Mg2ZnSi (Amm2)

Mg2ZnSi was modelled from Mg2GaSi (Amm2; itself a constructed crystal) by replacing Ga by Zn.

We optimised the atoms and lattice with plane-wave r2SCAN in our DFT code, keeping the symmetry. For comparison we relaxed it with PBEsol (our DFT code).

Computing times, on virtual CPUs of a shared AMD EPYC server
Method | k-points | One run
r2SCAN (our DFT code) | 9×10×10 | 44 s on 1 CPU
PBEsol (our DFT code) | 9×10×10 | 22 s on 1 CPU
r2SCAN+D3(BJ) (our DFT code) | 9×10×10 | 28 s on 1 CPU
r2SCAN-L (VASP) | 9×10×10 | not given
HSE06 (our DFT code) | 7×8×8 | 66 s on 2 CPUs
HISS (our DFT code) | 7×8×8 | 71 s on 2 CPUs
One run is the wall time to compute the 4-atom cell from scratch, at fixed geometry with those k-points, plus any analysis of its bands, orbitals and charges, which differs between methods.

The plasma energy is the unscreened one, from the bands' slopes on the Fermi surface, which was sampled on a fine grid of its own, and not on the k-mesh. It is not the plasmon's energy, which is shifted by transitions between bands. Among metals that have been measured, Drude fits to optical data mostly come within 10% of such values for simple and noble metals. They are up to about 40% lower for transition metals and their compounds, and lower still for strongly correlated ones. The mean over directions is a root mean square. The resistivity is only the part that phonons cause in a perfect, ordered crystal, by the Boltzmann equation with harmonic phonons and no thermal expansion. In tests, half of 74 compounds measured 1.1 to 2 times r2SCAN's value, or 1.2 to 2.1 times PBEsol's, in part from their defects. A quarter measured more, carbides often several times as much, and a few about a third less than was computed. The mean over directions is the inverse of the mean conductivity, and is near a polycrystal's value.

The crystal is orthorhombic (Amm2). Its primitive cell in fractional coordinates:
a, b, c = 3.985, 5.167, 5.167 Å; α, β, γ = 44.69°, 90°, 90°
Mg 0 0.0079 0.0079
Mg 0.5 0.7194 0.7194
Si 0.5 0.4343 0.4343
Zn 0 0.2917 0.2917

At 0 K, r2SCAN finds no imaginary vibration in a supercell of 192 atoms.

Formation energy (eV/atom): r2SCAN gives −0.068, PBEsol gives −0.076
Volume per atom (Å³): r2SCAN gives 18.71, PBEsol gives 18.51
Resistivity from phonons at 300 K (mean over directions), in μΩ cm: r2SCAN gives 9.91, PBEsol gives 9.50
Drude plasma energy (mean over directions), in eV: r2SCAN gives 5.83, PBEsol gives 5.90

It has no band gap in r2SCAN. It has none in HSE06 or HISS either.